Relaxed structures: P6/mmm NbAu2(11-20) on Fm-3m Co2MnSi(110)

2 cells of NbAu2(11-20) on 2 of Co2MnSi(110), with [0001] along [001]; the film is strained by +1.9% and −2.1% in the plane and +0.7% along its normal. The learned potential PET-MAD placed the film on the substrate, for up to three pairs of terminations. DFT then relaxed up to 6 Å on each side of the interface, with the rest of the substrate held and the rest of the film rigid, and the same atoms of each slab alone.

The strained slab of P6/mmm NbAu2(11-20) alone (20 Au and 10 Nb atoms), relaxed in r2SCAN+rVV10:
30
Lattice="0 5.573 0 -7.8814 0 0 0 0 23.04" pbc="T T F"
Au -5.331 0.006 6.728
Au -2.546 0.006 6.723
Au -5.333 2.793 6.727
Au -2.547 2.792 6.724
Nb 0.001 1.399 7.116
Nb -7.88 4.186 7.115
Nb -3.941 1.401 9.123
Nb -3.941 4.186 9.123
Au -6.535 0.007 9.204
Au -1.349 0.005 9.203
Au -6.535 2.793 9.204
Au -1.348 2.792 9.203
Au -5.268 0.01 11.521
Au -2.613 0.011 11.522
Nb -7.88 1.401 11.522
Au -5.268 2.797 11.521
Au -2.613 2.798 11.522
Nb -7.88 4.187 11.522
Au -6.538 0.004 13.839
Au -6.538 2.791 13.839
Au -1.343 2.785 13.841
Au -1.343 5.572 13.841
Nb -3.941 1.395 13.935
Nb -3.941 4.181 13.935
Nb -7.878 1.394 15.962
Nb -7.878 4.181 15.962
Au -5.349 0.007 16.324
Au -2.522 0.004 16.331
Au -5.349 2.793 16.324
Au -2.522 2.79 16.331
